Relaxed structures from a DFT study of the reaction BH3* → BH2* + H* on Mo(110) precovered with 7.1 F per nm²

They can include metastable forms and reference structures, such as a clean host or a free molecule. Learned potentials proposed many of the starting structures, and made any amorphous part.

A slab (F8Mo64), relaxed in rev-vdW-DF2 with the first 32 atoms held:
72
Lattice="10.9074 0 0 -3.6358 10.2836 0 0 0 22.5" pbc="T T F"
Mo 0 0 6
Mo 2.727 0 6
Mo 5.454 0 6
Mo 8.181 0 6
Mo -0.909 2.571 6
Mo 1.818 2.571 6
Mo 4.545 2.571 6
Mo 7.272 2.571 6
Mo -1.818 5.142 6
Mo 0.909 5.142 6
Mo 3.636 5.142 6
Mo 6.363 5.142 6
Mo -2.727 7.713 6
Mo 0 7.713 6
Mo 2.727 7.713 6
Mo 5.454 7.713 6
Mo 0.909 1.285 8.226
Mo 3.636 1.285 8.226
Mo 6.363 1.285 8.226
Mo 9.089 1.285 8.226
Mo 0 3.856 8.226
Mo 2.727 3.856 8.226
Mo 5.454 3.856 8.226
Mo 8.181 3.856 8.226
Mo -0.909 6.427 8.226
Mo 1.818 6.427 8.226
Mo 4.545 6.427 8.226
Mo 7.272 6.427 8.226
Mo -1.818 8.998 8.226
Mo 0.909 8.998 8.226
Mo 3.636 8.998 8.226
Mo 6.363 8.998 8.226
Mo -0.9 2.57 10.43
Mo 4.559 2.555 10.432
Mo 0.913 5.139 10.438
Mo 3.648 5.122 10.441
Mo 2.731 7.703 10.426
Mo 1.828 10.271 10.442
Mo 1.832 2.557 10.457
Mo 7.279 2.562 10.501
Mo -1.811 5.131 10.481
Mo 6.369 5.13 10.512
Mo -2.707 7.701 10.452
Mo 0.004 7.712 10.467
Mo 5.454 7.704 10.489
Mo -3.631 10.275 10.492
Mo -0.902 10.274 10.479
Mo 4.551 10.277 10.512
Mo 3.739 1.231 12.609
Mo 9.172 1.328 12.642
Mo 0.893 1.353 12.628
Mo 0.078 3.849 12.583
Mo 2.785 3.844 12.573
Mo 1.885 6.337 12.558
Mo 4.518 6.443 12.646
Mo 7.317 6.473 12.644
Mo 1.027 8.879 12.623
Mo -1.805 8.983 12.642
Mo 6.26 1.311 12.661
Mo 8.384 3.751 12.665
Mo 5.401 3.876 12.665
Mo -0.811 6.383 12.671
Mo 6.559 8.859 12.685
Mo 3.541 9.008 12.662
F 10.277 0.282 14.134
F 7.58 0.429 14.065
F 2.192 0.48 14.074
F 6.747 3.026 14.092
F 5.775 5.541 14.1
F 8.548 5.61 14.136
F -0.561 8.131 14.14
F 4.848 8.145 14.1
